Relaxed surfaces of Ca3Ga4C6 (P6/mmm)

Miller indices refer to the conventional cell with roughly a = 4.3 Å, c = 12.8 Å. A slab's termination, or an adsorbate's site, needn't be the most stable one. Unless it was free, the lattice is the bulk crystal's, which may come from another functional.

A (0001) slab (6 C, 3 Ca and 4 Ga atoms), relaxed in r2SCAN with the first 3 atoms held:
13
Lattice="4.3012 0 0 -2.1506 3.725 0 0 0 25.6844" pbc="T T F"
Ga 2.151 1.242 11.841
Ga 0 2.483 11.841
Ca 0 0 14.015
C 1.433 0 7.473
C 2.869 0 7.473
C -0.716 1.241 7.473
C 0.716 1.241 7.473
C -1.434 2.484 7.473
C 1.434 2.484 7.473
Ca 0 0 9.861
Ga 2.151 1.242 16.189
Ga 0 2.483 16.189
Ca 0 0 18.09
